Relaxed crystal structures

ScSiB (P63/mmc), no spin, relaxed in r2SCAN:
{"group": "P6_3/mmc", "cell": {"a": 3.467, "c": 7.545}, "sites": [["Sc", "2a", 0, 0, 0], ["B", "2c", "1/3", "2/3", 0.25], ["Si", "2d", "1/3", "2/3", 0.75]]}

MgZrSi (P4/nmm), relaxed in r2SCAN:
{"group": "P4/nmm", "origin": 2, "cell": {"a": 3.883, "c": 7.37}, "sites": [["Mg", "2a", 0.75, 0.25, 0], ["Zr", "2c", 0.25, 0.25, 0.6423], ["Si", "2c", 0.25, 0.25, 0.2732]]}

ZrBeSi (I41md), relaxed in r2SCAN:
{"group": "I4_1md", "cell": {"a": 3.682, "c": 12.908}, "sites": [["Zr", "4a", 0, 0, 0], ["Be", "4a", 0, 0, 0.4173], ["Si", "4a", 0, 0, 0.583]]}

ScNbBe2Si2 (P-6m2), no spin, relaxed in r2SCAN:
{"group": "P-6m2", "cell": {"a": 3.686, "c": 7.046}, "sites": [["Nb", "1a", 0, 0, 0], ["Sc", "1b", 0, 0, 0.5], ["Be", "2h", "1/3", "2/3", 0.2328], ["Si", "2i", "2/3", "1/3", 0.2446]]}
